Relaxed structures from a DFT study of the gas-phase ligand exchange Co(CH2CHCH2)(CO)3 + SiH2Cl2 → CoH(CO)3 + SiHCl2CH2CHCH2

They can include metastable forms and fragments. Learned potentials proposed many of the starting structures.

A free molecule (3 C, 2 Cl, 6 H and 1 Si atoms, singlet), relaxed in ωB97X-D3(BJ):
12
pbc="F F F"
C -0.702 -1.62 -1.082
H -0.407 -1.247 -2.069
H -0.906 -2.691 -0.994
C -0.816 -0.804 -0.031
H -1.108 -1.222 0.94
C -0.513 0.669 -0.05
H -1.248 1.244 0.536
H -0.515 1.068 -1.078
Si 1.173 0.986 0.662
H 2.246 0.323 -0.102
Cl 1.245 0.295 2.587
Cl 1.551 2.998 0.68

The products' complex (6 C, 2 Cl, 1 Co, 7 H, 3 O and 1 Si atoms, singlet), relaxed in ωB97X-D3(BJ):
20
pbc="F F F"
Co 0.386 -1.215 0.539
C -0.913 1.281 -0.776
H -1.692 1.251 0.004
H -1.418 1.641 -1.693
C -0.342 -0.096 -1.054
H 0.446 -0.103 -1.813
C -1.094 -1.266 -0.889
H -0.911 -2.132 -1.53
H -2.099 -1.211 -0.458
C 0.287 -2.917 1.083
O 0.254 -4.021 1.364
C -0.64 -0.465 1.846
O -1.291 -0.039 2.675
C 1.964 -0.443 0.874
O 3.012 -0.033 1.049
Cl 2.01 2.395 -1.421
Si 0.29 2.63 -0.343
H 1.249 -1.864 -0.457
H -0.258 3.965 -0.652
Cl 0.759 2.641 1.65
